Relaxed structures from a DFT study of these cases:
- a Si dangling bond (backed by two Si and one O) with added F near the interface of HfO2/nitrided SiO2 on Si(001)
- a Si dangling bond (backed by two Si and one O) near the interface of HfO2/nitrided SiO2 on Si(001)

They can include metastable forms and reference structures, such as a clean host or a free molecule. Learned potentials proposed many of the starting structures, and made any amorphous part.

A periodic cell (FH3Hf33N8O122Si124), relaxed in r2SCAN:
291
Lattice="10.8885 0 0 0 10.8885 0 0.129 1.8907 38.3862" pbc="T T T"
O 0.245 6.107 0.001
O 2.253 8.235 0.047
Si 6.527 1.255 0.289
Si 1.679 2.228 0.253
Si 9.968 4.981 0.348
Si 7.025 7.467 0.319
Si 9.159 9.767 0.323
Si 4.72 10.556 0.413
Si 3.855 4.442 0.503
Si 1.228 7.162 0.808
Si 2.822 0.561 1.512
Si 5.548 3.148 1.5
Si 0.064 3.262 1.635
Si 8.243 5.956 1.635
Si 5.487 8.685 1.641
Si 8.127 0.414 1.768
Si 10.772 8.746 1.762
Si 2.733 5.86 1.982
Si 6.864 4.542 2.926
Si 1.418 10.104 2.934
Si 4.128 1.884 2.983
Si 9.564 1.867 2.965
Si 4.149 7.349 3.074
Si 9.475 7.329 3.119
Si 6.807 9.944 3.141
Si 1.33 4.498 3.209
Si 0.066 0.537 4.346
Si 8.201 3.218 4.349
Si 5.431 0.492 4.388
Si 5.532 5.936 4.355
Si 2.734 8.717 4.363
Si 2.781 3.172 4.452
Si 10.865 5.951 4.453
Si 8.161 8.644 4.511
Si 6.827 1.855 5.713
Si 4.144 4.593 5.73
Si 1.391 7.329 5.737
Si 9.585 10.049 5.731
Si 1.396 1.835 5.798
Si 9.517 4.569 5.786
Si 6.824 7.268 5.828
Si 4.081 10.041 5.776
Si 8.196 0.505 7.077
Si 0.026 3.221 7.131
Si 5.482 3.215 7.094
Si 2.768 5.954 7.077
Si 5.446 8.665 7.133
Si 10.91 8.672 7.101
Si 2.737 0.482 7.168
Si 8.19 5.923 7.176
Si 4.113 1.878 8.487
Si 9.527 1.851 8.469
Si 1.41 4.603 8.463
Si 6.806 4.566 8.489
Si 4.101 7.288 8.482
Si 9.589 7.298 8.5
Si 1.358 10.002 8.489
Si 6.846 10.04 8.468
Si 5.485 0.523 9.842
Si 10.885 0.488 9.823
Si 8.186 3.235 9.824
Si 2.699 8.611 9.814
Si 8.193 8.65 9.827
Si 2.756 3.256 9.851
Si 5.449 5.916 9.853
Si 0.091 5.95 9.875
Si 1.344 1.889 11.149
Si 4.064 9.986 11.088
Si 6.811 1.95 11.216
Si 9.582 4.565 11.174
Si 6.851 7.254 11.181
Si 9.569 9.982 11.194
Si 4.08 4.62 11.28
Si 1.466 7.264 11.31
Si 5.361 8.567 12.428
Si 2.707 11.369 12.403
Si 8.202 11.423 12.44
Si 10.911 3.233 12.583
Si 8.268 5.919 12.557
Si 0.059 8.623 12.594
Si 5.456 3.32 12.654
Si 2.827 5.948 12.804
Si 6.699 10.068 13.544
Si 3.99 1.851 13.786
Si 9.528 1.802 13.884
Si 1.43 10.031 13.858
Si 6.872 4.701 14.045
Si 9.63 7.262 13.995
Si 1.338 4.581 14.087
Si 4.299 7.313 14.19
Si 7.821 8.496 14.731
Si 5.19 11.151 14.948
Si 2.399 2.82 15.212
Si 8.358 3.334 15.211
Si 3.014 8.985 15.235
Si 0.198 11.507 15.192
Si 6.485 6.705 15.357
Si 10.581 5.599 15.505
O 9.501 4.403 15.606
O 4.139 10.109 15.636
O 1.281 1.737 15.746
H 7.986 9.152 16.034
O 5.969 0.992 16.139
O 10.364 10.714 16.425
F 3.167 3.341 16.507
O 7.831 2.734 16.633
O 2.261 8.562 16.622
O 7.269 6.718 16.895
O 10.791 5.864 17.115
Si 6.992 1.498 17.248
O 7.989 11.164 17.588
Si 9.404 10.382 17.676
O 2.285 6.264 17.842
O 4.455 7.812 17.823
O 9.242 8.745 17.812
Si 2.823 7.779 17.94
Si 7.974 7.726 18.018
Si 0.87 5.685 18.414
O 6.049 2.013 18.452
O 6.809 8.753 18.465
O 1.398 4.162 18.818
O 4.225 3.985 18.92
O 10.102 11.015 19
Si 5.417 8.227 19.065
Si 5.646 3.308 19.312
O 8.291 6.737 19.31
N 2.398 8.335 19.456
N 6.908 4.34 19.585
Si 2.789 4.219 19.679
O 0.258 6.41 19.742
O 2.717 11.078 19.84
O 5.721 6.887 19.942
O 4.822 9.426 19.956
Si 7.024 5.93 20.075
Si 3.221 9.584 20.23
O 8.397 1.919 20.297
Si 9.587 11.764 20.327
O 2.767 5.515 20.619
O 2.851 2.877 20.692
O 0.085 1.7 20.9
O 5.499 2.691 20.929
O 9.789 4.24 21.101
Hf 1.802 7.299 21.213
Hf 7.744 3.541 21.447
O 9.391 10.612 21.431
Hf 9.748 6.347 21.499
O 10.776 8.279 21.594
Hf 1.943 11.554 21.579
Si 4.096 2.764 21.748
N 7.582 5.707 21.68
Si 10.607 3.043 21.872
N 2.694 9.449 21.866
O 8.336 8.224 21.965
Si 9.585 9.215 22.18
O 0.64 5.908 22.326
O 3.62 1.397 22.499
O 1.079 3.337 22.625
O 9.335 2.51 22.732
O 4.089 3.983 22.811
O 2.995 6.764 22.873
O 5.487 8.179 23.041
Hf 7.123 7.152 23.253
O 7.011 3.414 23.395
Hf 2.16 4.959 23.408
O 1.364 11.32 23.499
O 9.222 6.357 23.663
Hf 3.657 8.549 23.672
O 9.702 9.598 23.756
O 1.454 8.378 24.306
Hf 8.367 2.312 24.545
Hf 3.076 1.281 24.59
O 4.945 2.123 24.631
Hf 5.357 4.137 24.556
O 6.388 5.893 24.765
O 7.107 11.58 24.758
Hf 0.568 10.004 24.945
O 1.092 5.652 24.983
O 3.599 10.284 25.034
O 2.054 3.025 25.051
O 3.614 4.933 25.142
O 7.507 8.303 25.061
O 9.823 11.842 25.075
O 9.916 3.666 25.176
Hf 9.947 5.655 25.342
Hf 8.315 10.105 25.346
O 3.752 7.661 25.511
Hf 0.335 2.3 25.964
Hf 1.952 7.24 26
O 1.501 11.508 26.009
O 9.953 9.495 26.294
O 7.72 2.593 26.439
Hf 5.781 1.423 26.476
Hf 6.926 6.866 26.544
O 5.337 3.605 26.621
O 8.497 5.738 26.636
O 3.66 1.623 26.703
Hf 3.222 3.795 26.843
O 1.436 9.077 26.756
O 10.876 6.705 27.044
Hf 3.069 10.402 27.195
O 5.591 8.199 27.332
O 7.704 10.9 27.275
O 10.231 1.811 27.626
O 1.402 3.248 27.591
O 2.627 5.944 27.637
O 5.101 10.642 27.557
O 5.854 5.773 27.923
O 8.105 8.218 28.002
Hf 10.094 8.497 27.992
Hf 8.294 1.823 28.267
O 6.216 1.961 28.427
Hf 6.576 9.559 28.534
Hf 4.396 7.182 28.614
O 3.091 8.799 28.633
O 1.927 11.237 28.665
O 3.881 3.822 28.842
Hf 5.934 3.924 28.807
Hf 0.902 5.742 28.86
Hf 0.729 1.977 29.194
O 7.925 3.612 29.33
O 10.317 10.033 29.262
O 0.565 7.681 29.357
O 10.704 4.093 29.517
O 5.616 8.321 29.836
Hf 1.531 9.6 29.929
O 9.531 1.71 29.98
O 4.637 6.058 30.324
O 7.373 10.49 30.272
O 2.056 5.677 30.366
O 1.988 2.882 30.599
Hf 3.42 4.381 30.798
O 5.521 3.589 30.891
Hf 9.3 3.703 30.893
O 0.85 11.611 30.935
O 8.811 5.601 31.124
O 3.019 9.796 31.163
Hf 9.727 10.921 31.208
O 0.179 9.281 31.644
Hf 5.473 7.468 31.723
Si 6.701 10.666 31.847
N 5.549 11.956 32.056
Si 6.041 2.668 32.15
O 7.726 2.773 32.303
O 0.146 4.118 32.338
Hf 1.184 2.267 32.393
N 5.717 9.383 32.38
Si 8.467 6.396 32.495
O 9.111 7.904 32.525
N 10.119 1.724 32.601
O 6.89 6.488 32.635
O 0.545 6.683 32.603
Hf 4 10.47 32.644
Si 10.71 8.139 32.72
N 8.167 10.979 32.656
O 3.079 3.863 32.815
O 3.992 6.951 32.889
Si 8.587 12.484 33.286
Si 10.882 5.358 33.367
O 5.57 3.439 33.502
O 2.599 12.048 33.485
O 9.284 5.581 33.66
O 2.925 9.488 34.001
Si 4.136 3.878 34.076
O 0.313 8.66 34.165
Si 3.964 6.801 34.489
O 1.038 2.519 34.848
O 0.713 5.052 34.789
Si 1.814 8.631 34.777
O 8.275 1.89 34.869
O 4.245 5.26 34.868
Si 2.493 1.751 35.011
O 2.474 7.17 35.011
O 3.67 2.814 35.212
O 5.133 7.694 35.21
Si 0.437 3.786 35.758
O 9.738 3.708 35.975
O 1.597 9.265 36.236
Si 8.677 2.527 36.32
O 2.511 11.669 36.26
O 4.249 9.708 36.629
Si 5.135 8.348 36.685
Si 2.732 10.196 36.876
O 7.389 3.102 37.149
O 1.214 3.72 37.156
O 6.583 8.732 37.291
O 9.554 12.398 37.258
H 9.592 6.357 37.435
H 4.618 12.097 37.382
O 4.456 7.262 37.653
O 2.913 5.263 38.273
O 8.249 10.481 38.258

A periodic cell (FH3Hf33N8O122Si124), relaxed in r2SCAN:
291
Lattice="10.8885 0 0 0 10.8885 0 0.129 1.8907 38.3862" pbc="T T T"
O 2.253 8.237 0.04
Si 1.681 2.235 0.248
Si 6.532 1.257 0.289
Si 9.972 4.983 0.345
Si 7.029 7.47 0.319
Si 9.164 9.769 0.324
Si 4.726 10.557 0.411
Si 3.862 4.444 0.499
Si 1.232 7.164 0.802
Si 2.824 0.563 1.504
Si 5.553 3.15 1.498
Si 0.068 3.266 1.634
Si 8.248 5.958 1.632
Si 5.492 8.687 1.642
Si 8.133 0.416 1.768
Si 10.777 8.746 1.76
Si 2.738 5.863 1.976
Si 6.869 4.543 2.924
Si 1.423 10.106 2.93
Si 4.131 1.885 2.978
Si 9.569 1.869 2.964
Si 9.479 7.33 3.117
Si 4.153 7.351 3.072
Si 6.812 9.946 3.141
Si 1.336 4.502 3.207
Si 0.07 0.538 4.343
Si 8.206 3.219 4.347
Si 5.434 0.494 4.385
Si 2.785 3.174 4.449
Si 5.537 5.938 4.352
Si 2.738 8.719 4.361
Si 10.869 5.952 4.451
Si 8.165 8.645 4.509
Si 6.831 1.857 5.71
Si 4.149 4.594 5.728
Si 1.395 7.332 5.735
Si 9.589 10.05 5.728
Si 1.4 1.837 5.795
Si 9.521 4.57 5.783
Si 6.828 7.27 5.825
Si 4.085 10.042 5.773
Si 8.2 0.506 7.074
Si 0.03 3.222 7.128
Si 5.486 3.217 7.091
Si 2.772 5.955 7.074
Si 0.026 8.674 7.099
Si 5.449 8.666 7.13
Si 2.741 0.483 7.165
Si 8.194 5.924 7.173
Si 4.116 1.879 8.485
Si 9.53 1.852 8.466
Si 1.413 4.604 8.46
Si 6.809 4.567 8.487
Si 4.104 7.289 8.48
Si 9.592 7.299 8.497
Si 1.362 10.004 8.487
Si 6.849 10.041 8.465
Si 5.488 0.524 9.839
Si 10.888 0.489 9.82
Si 8.19 3.235 9.821
Si 2.76 3.258 9.848
Si 5.453 5.918 9.85
Si 2.703 8.612 9.811
Si 8.196 8.651 9.824
Si 0.094 5.951 9.873
Si 1.348 1.89 11.146
Si 4.068 9.986 11.085
Si 6.815 1.951 11.213
Si 9.586 4.565 11.171
Si 6.855 7.254 11.178
Si 9.572 9.983 11.191
Si 4.083 4.621 11.277
Si 1.469 7.264 11.307
Si 5.364 8.567 12.425
Si 2.71 11.369 12.4
Si 8.204 11.423 12.437
Si 10.915 3.233 12.581
Si 8.271 5.919 12.553
Si 0.062 8.624 12.59
Si 5.459 3.32 12.651
Si 2.83 5.949 12.801
Si 6.702 10.068 13.541
Si 3.993 1.852 13.784
Si 9.531 1.802 13.882
Si 1.432 10.032 13.855
Si 6.875 4.702 14.042
Si 9.632 7.263 13.991
Si 1.341 4.582 14.085
Si 4.302 7.313 14.187
Si 7.824 8.497 14.728
Si 5.192 11.151 14.945
Si 2.401 2.82 15.21
Si 8.361 3.334 15.208
Si 3.017 8.985 15.231
Si 0.2 11.507 15.19
Si 6.488 6.706 15.355
Si 10.583 5.599 15.501
O 9.504 4.403 15.603
O 4.141 10.109 15.633
O 1.283 1.738 15.743
H 7.992 9.152 16.032
O 5.975 0.991 16.135
O 10.366 10.714 16.423
F 3.17 3.34 16.505
O 7.834 2.735 16.631
O 2.264 8.561 16.617
O 7.272 6.718 16.893
O 10.792 5.865 17.112
Si 6.994 1.499 17.245
O 7.992 11.165 17.587
Si 9.406 10.383 17.674
O 2.286 6.263 17.838
O 4.456 7.81 17.82
O 9.244 8.746 17.812
Si 2.824 7.777 17.935
Si 7.975 7.726 18.017
O 6.05 2.013 18.448
Si 0.87 5.684 18.41
O 6.81 8.752 18.463
O 1.398 4.161 18.813
O 4.226 3.985 18.917
O 10.105 11.017 18.997
Si 5.417 8.226 19.062
Si 5.647 3.307 19.31
O 8.292 6.736 19.309
N 2.398 8.334 19.451
N 6.909 4.338 19.584
Si 2.789 4.218 19.675
O 0.258 6.408 19.739
O 2.717 11.078 19.834
O 5.721 6.886 19.938
O 4.822 9.424 19.952
Si 7.024 5.928 20.072
Si 3.22 9.583 20.224
O 8.397 1.921 20.295
Si 9.586 11.764 20.324
O 2.766 5.514 20.614
O 2.849 2.877 20.687
O 0.083 1.698 20.902
O 5.499 2.69 20.927
O 9.788 4.238 21.103
Hf 1.801 7.298 21.208
Hf 7.744 3.54 21.448
O 9.384 10.609 21.423
Hf 9.747 6.346 21.498
O 10.775 8.279 21.588
Hf 1.943 11.552 21.574
Si 4.095 2.763 21.744
N 7.581 5.705 21.678
Si 10.606 3.041 21.874
N 2.692 9.449 21.86
O 8.336 8.22 21.962
Si 9.584 9.215 22.174
O 0.639 5.908 22.323
O 3.618 1.396 22.495
O 1.08 3.338 22.623
O 9.335 2.508 22.735
O 4.087 3.983 22.806
O 2.994 6.765 22.867
O 5.487 8.18 23.036
Hf 7.122 7.15 23.251
O 7.013 3.414 23.398
Hf 2.158 4.96 23.404
O 1.362 11.32 23.494
O 9.221 6.353 23.662
Hf 3.657 8.55 23.664
O 9.702 9.6 23.75
O 1.451 8.379 24.299
Hf 3.071 1.282 24.585
O 4.943 2.122 24.627
Hf 8.368 2.314 24.551
Hf 5.353 4.136 24.551
O 6.385 5.891 24.762
O 7.106 11.58 24.755
Hf 0.567 10.005 24.938
O 1.092 5.652 24.98
O 3.593 10.285 25.027
O 2.047 3.023 25.054
O 3.611 4.928 25.139
O 7.508 8.3 25.057
O 9.822 11.842 25.078
O 9.916 3.665 25.182
Hf 9.947 5.655 25.342
Hf 8.315 10.103 25.338
O 3.75 7.66 25.5
Hf 0.33 2.297 25.975
Hf 1.949 7.244 25.991
O 1.498 11.509 26.006
O 9.952 9.494 26.288
Hf 5.784 1.421 26.47
O 7.726 2.574 26.452
Hf 6.926 6.862 26.54
O 5.338 3.601 26.617
O 8.496 5.733 26.634
O 3.66 1.624 26.698
O 1.437 9.08 26.748
Hf 3.217 3.787 26.838
O 10.875 6.715 27.039
Hf 3.067 10.405 27.189
O 5.587 8.194 27.32
O 7.707 10.889 27.267
O 5.101 10.639 27.54
O 10.225 1.806 27.641
O 1.402 3.24 27.595
O 2.631 5.948 27.631
O 5.85 5.771 27.917
O 8.104 8.215 27.998
Hf 10.091 8.507 27.99
Hf 8.293 1.793 28.285
O 6.214 1.952 28.426
Hf 6.57 9.555 28.522
Hf 4.393 7.18 28.605
O 3.092 8.802 28.625
O 1.926 11.243 28.661
O 3.876 3.813 28.84
Hf 5.925 3.917 28.79
Hf 0.911 5.762 28.854
Hf 0.731 1.977 29.204
O 7.924 3.62 29.295
O 10.316 10.044 29.262
O 0.568 7.693 29.351
O 10.69 4.135 29.49
O 5.614 8.319 29.825
Hf 1.536 9.604 29.927
O 9.543 1.735 30.018
O 7.353 10.516 30.241
O 4.626 6.061 30.319
O 2.056 5.677 30.367
O 1.964 2.898 30.606
Hf 9.268 3.767 30.834
Hf 3.42 4.379 30.797
O 5.548 3.6 30.882
O 0.866 11.605 30.936
O 8.783 5.652 31.104
O 3.026 9.797 31.154
Hf 9.745 10.916 31.232
O 0.19 9.265 31.638
Hf 5.455 7.479 31.715
Si 6.691 10.679 31.822
N 5.552 11.975 32.048
Si 6.073 2.679 32.143
O 7.769 2.765 32.296
O 10.969 4.077 32.338
Hf 1.171 2.245 32.409
N 5.711 9.395 32.357
Si 8.447 6.422 32.494
O 9.108 7.92 32.535
O 6.872 6.511 32.639
O 0.518 6.653 32.576
Hf 4 10.482 32.636
N 8.152 10.971 32.638
Si 10.714 8.123 32.712
N 10.168 12.491 32.701
O 3.103 3.871 32.812
O 3.983 6.958 32.89
Si 8.6 12.452 33.302
Si 10.846 5.339 33.352
O 5.605 3.459 33.49
O 2.619 12.053 33.487
O 9.253 5.582 33.646
O 2.931 9.485 33.988
Si 4.167 3.885 34.067
O 0.327 8.63 34.156
Si 3.974 6.804 34.491
O 1.071 2.536 34.846
O 0.693 5.053 34.77
Si 1.825 8.629 34.773
O 8.253 1.871 34.877
O 4.265 5.265 34.865
Si 2.522 1.762 35.01
O 2.489 7.173 35.027
O 3.709 2.814 35.203
O 5.145 7.7 35.205
Si 0.439 3.789 35.749
O 9.74 3.69 35.952
O 1.596 9.286 36.22
Si 8.676 2.518 36.316
O 2.531 11.684 36.262
O 4.25 9.708 36.624
Si 5.141 8.351 36.681
Si 2.735 10.204 36.869
O 7.396 3.104 37.151
O 1.209 3.739 37.151
O 6.587 8.739 37.289
O 9.559 12.398 37.259
H 9.596 6.357 37.433
H 4.636 12.093 37.38
O 4.465 7.261 37.648
O 2.92 5.265 38.27
O 8.253 10.484 38.26
O 0.379 7.999 38.38

A periodic cell (FH3Hf33N8O122Si124), relaxed in HSE06:
291
Lattice="10.8885 0 0 0 10.8885 0 0.129 1.8907 38.3862" pbc="T T T"
O 0.237 6.11 0.026
O 2.23 8.244 0.055
Si 6.528 1.247 0.306
Si 1.68 2.227 0.277
Si 7.027 7.464 0.344
Si 9.157 9.761 0.34
Si 9.965 4.984 0.373
Si 4.718 10.554 0.443
Si 3.861 4.429 0.528
Si 1.222 7.164 0.824
Si 2.823 0.563 1.539
Si 5.551 3.135 1.523
Si 0.067 3.267 1.654
Si 8.243 5.955 1.66
Si 5.493 8.686 1.664
Si 8.13 0.412 1.782
Si 10.771 8.746 1.782
Si 2.736 5.863 1.99
Si 6.865 4.537 2.941
Si 1.418 10.104 2.95
Si 4.131 1.882 3.003
Si 9.566 1.868 2.976
Si 4.151 7.349 3.087
Si 9.475 7.33 3.136
Si 1.335 4.502 3.223
Si 6.81 9.947 3.157
Si 0.066 0.539 4.355
Si 5.434 0.491 4.401
Si 8.204 3.216 4.359
Si 5.535 5.935 4.363
Si 2.735 8.717 4.372
Si 2.785 3.175 4.463
Si 10.867 5.953 4.462
Si 8.162 8.647 4.523
Si 6.829 1.857 5.72
Si 4.147 4.595 5.737
Si 1.393 7.33 5.743
Si 9.587 10.051 5.737
Si 1.399 1.838 5.802
Si 9.519 4.569 5.79
Si 6.825 7.269 5.833
Si 4.083 10.04 5.783
Si 8.198 0.506 7.078
Si 0.028 3.223 7.132
Si 5.484 3.218 7.095
Si 2.771 5.956 7.079
Si 0.024 8.675 7.102
Si 5.448 8.665 7.135
Si 2.739 0.484 7.169
Si 8.194 5.925 7.177
Si 4.115 1.881 8.484
Si 9.529 1.851 8.464
Si 1.412 4.605 8.46
Si 6.807 4.569 8.486
Si 4.104 7.289 8.48
Si 9.592 7.3 8.498
Si 1.36 10.005 8.486
Si 6.847 10.042 8.465
Si 5.487 0.525 9.835
Si 10.886 0.489 9.816
Si 8.189 3.236 9.812
Si 2.759 3.259 9.843
Si 5.452 5.921 9.847
Si 2.701 8.613 9.805
Si 8.196 8.653 9.819
Si 0.095 5.953 9.868
Si 1.344 1.892 11.135
Si 4.064 9.989 11.075
Si 6.814 1.954 11.202
Si 9.584 4.566 11.157
Si 6.855 7.26 11.171
Si 9.572 9.983 11.184
Si 4.081 4.624 11.268
Si 1.472 7.266 11.3
Si 5.364 8.576 12.411
Si 2.703 11.369 12.385
Si 8.207 11.429 12.422
Si 8.271 5.919 12.535
Si 10.913 3.237 12.564
Si 5.457 3.322 12.634
Si 0.063 8.624 12.579
Si 2.831 5.952 12.791
Si 6.704 10.076 13.525
Si 3.992 1.851 13.759
Si 1.428 10.034 13.845
Si 9.533 1.809 13.865
Si 6.874 4.705 14.015
Si 9.637 7.252 13.967
Si 1.339 4.581 14.065
Si 4.305 7.322 14.167
Si 7.827 8.488 14.689
Si 5.191 11.157 14.927
Si 2.4 2.82 15.183
Si 8.356 3.341 15.184
Si 3.019 8.991 15.215
Si 0.198 11.514 15.178
Si 6.478 6.712 15.313
Si 10.583 5.593 15.484
O 9.5 4.405 15.58
O 4.143 10.112 15.605
O 1.284 1.742 15.719
H 7.997 9.137 15.995
O 5.947 1.009 16.123
O 10.36 10.732 16.415
F 3.174 3.344 16.47
O 7.815 2.744 16.598
O 2.27 8.573 16.602
O 7.241 6.743 16.854
O 10.798 5.857 17.091
Si 6.979 1.512 17.221
O 7.978 11.179 17.55
Si 9.388 10.398 17.655
O 2.273 6.285 17.827
O 4.445 7.816 17.817
O 9.215 8.763 17.783
Si 2.817 7.794 17.926
Si 7.947 7.74 17.982
O 6.055 2.026 18.437
Si 0.867 5.692 18.397
O 6.79 8.763 18.444
O 1.404 4.174 18.796
O 4.225 3.985 18.902
O 10.073 11.028 18.986
Si 5.407 8.227 19.054
Si 5.641 3.309 19.306
O 8.27 6.741 19.261
N 2.389 8.352 19.44
N 6.9 4.341 19.591
Si 2.793 4.233 19.657
O 0.251 6.409 19.726
O 2.726 11.086 19.842
O 5.721 6.89 19.925
O 4.818 9.42 19.953
Si 7.026 5.938 20.053
Si 3.22 9.588 20.218
O 8.396 1.919 20.312
Si 9.582 11.764 20.326
O 2.773 5.535 20.582
O 2.843 2.904 20.681
O 0.081 1.692 20.906
O 5.483 2.692 20.916
O 9.788 4.235 21.108
Hf 1.804 7.296 21.19
Hf 7.746 3.55 21.44
O 9.403 10.6 21.418
Hf 9.751 6.346 21.502
O 10.774 8.271 21.596
Hf 1.941 11.533 21.581
Si 4.082 2.773 21.734
N 7.592 5.721 21.657
Si 10.604 3.037 21.874
N 2.688 9.446 21.852
O 8.341 8.223 21.969
Si 9.588 9.213 22.18
O 0.648 5.904 22.307
O 3.604 1.411 22.49
O 1.069 3.339 22.631
O 9.334 2.509 22.735
O 4.085 3.984 22.804
O 2.986 6.766 22.857
O 5.484 8.171 23.047
Hf 7.123 7.153 23.25
O 7.016 3.42 23.392
Hf 2.157 4.964 23.402
O 1.375 11.315 23.505
O 9.221 6.344 23.653
Hf 3.651 8.543 23.669
O 9.706 9.605 23.752
O 1.461 8.381 24.312
Hf 8.368 2.31 24.541
Hf 5.354 4.134 24.549
Hf 3.078 1.278 24.59
O 4.947 2.123 24.632
O 6.386 5.892 24.762
O 7.114 11.578 24.761
Hf 0.573 10.003 24.948
O 1.089 5.658 24.974
O 3.598 10.283 25.036
O 2.054 3.016 25.062
O 3.611 4.919 25.136
O 7.505 8.304 25.06
O 9.823 11.841 25.084
O 9.913 3.663 25.187
Hf 9.946 5.653 25.336
Hf 8.319 10.104 25.351
O 3.747 7.654 25.498
Hf 0.337 2.298 25.968
Hf 1.952 7.239 26.002
O 1.503 11.506 26.01
O 9.955 9.476 26.286
O 7.714 2.594 26.433
Hf 5.782 1.425 26.477
Hf 6.916 6.87 26.542
O 5.333 3.606 26.62
O 8.498 5.762 26.625
O 3.663 1.619 26.701
Hf 3.223 3.789 26.841
O 1.441 9.076 26.756
O 10.879 6.697 27.042
Hf 3.07 10.403 27.199
O 5.586 8.195 27.346
O 7.704 10.903 27.279
O 10.239 1.815 27.63
O 1.401 3.251 27.596
O 2.622 5.939 27.632
O 5.103 10.643 27.556
O 5.857 5.775 27.936
O 8.1 8.228 27.998
Hf 10.093 8.489 27.991
Hf 8.298 1.835 28.257
O 6.224 1.963 28.422
Hf 6.572 9.56 28.54
Hf 4.4 7.176 28.635
O 3.092 8.796 28.642
O 1.925 11.229 28.674
O 3.886 3.826 28.843
Hf 5.936 3.921 28.811
Hf 0.9 5.73 28.859
Hf 0.731 1.976 29.198
O 7.925 3.604 29.342
O 0.558 7.668 29.349
O 10.321 10.018 29.267
O 10.707 4.079 29.537
O 5.625 8.309 29.843
Hf 1.528 9.593 29.935
O 9.527 1.7 29.968
O 2.067 5.674 30.349
O 4.644 6.054 30.346
O 7.374 10.481 30.284
O 1.992 2.872 30.613
Hf 3.422 4.376 30.799
O 5.509 3.572 30.893
Hf 9.305 3.677 30.918
O 0.835 11.612 30.942
O 8.826 5.576 31.165
O 3.001 9.797 31.183
Hf 9.721 10.923 31.203
O 0.163 9.269 31.643
Hf 5.494 7.465 31.735
Si 6.704 10.663 31.855
N 5.547 11.946 32.063
Si 6.028 2.658 32.156
O 7.706 2.769 32.312
Hf 1.179 2.271 32.397
O 0.158 4.122 32.363
N 5.718 9.383 32.382
Si 8.481 6.383 32.525
N 10.094 1.763 32.567
O 0.546 6.68 32.636
O 9.12 7.89 32.557
O 6.907 6.488 32.65
Si 10.714 8.138 32.736
Hf 4.003 10.466 32.651
N 8.17 10.982 32.661
O 3.078 3.862 32.816
O 4.018 6.965 32.909
Si 8.578 12.491 33.286
Si 10.885 5.355 33.397
O 5.557 3.427 33.504
O 2.587 12.049 33.493
O 9.291 5.575 33.695
O 2.95 9.499 34.031
Si 4.129 3.875 34.079
O 0.339 8.682 34.162
Si 3.976 6.801 34.503
O 0.71 5.039 34.818
Si 1.832 8.636 34.786
O 8.288 1.893 34.873
O 1.031 2.507 34.876
O 4.247 5.257 34.867
Si 2.489 1.745 35.02
O 2.483 7.171 35.011
O 3.658 2.815 35.214
O 5.138 7.684 35.242
Si 0.436 3.775 35.788
O 9.74 3.696 36.009
O 1.606 9.255 36.248
Si 8.674 2.517 36.335
O 2.532 11.655 36.259
Si 5.141 8.333 36.717
O 4.248 9.687 36.674
Si 2.733 10.187 36.891
O 7.386 3.088 37.165
O 1.213 3.714 37.184
O 6.586 8.727 37.32
O 9.54 12.381 37.27
H 4.606 12.094 37.415
H 9.584 6.36 37.463
O 4.483 7.237 37.682
O 2.917 5.255 38.302
O 8.254 10.47 38.288
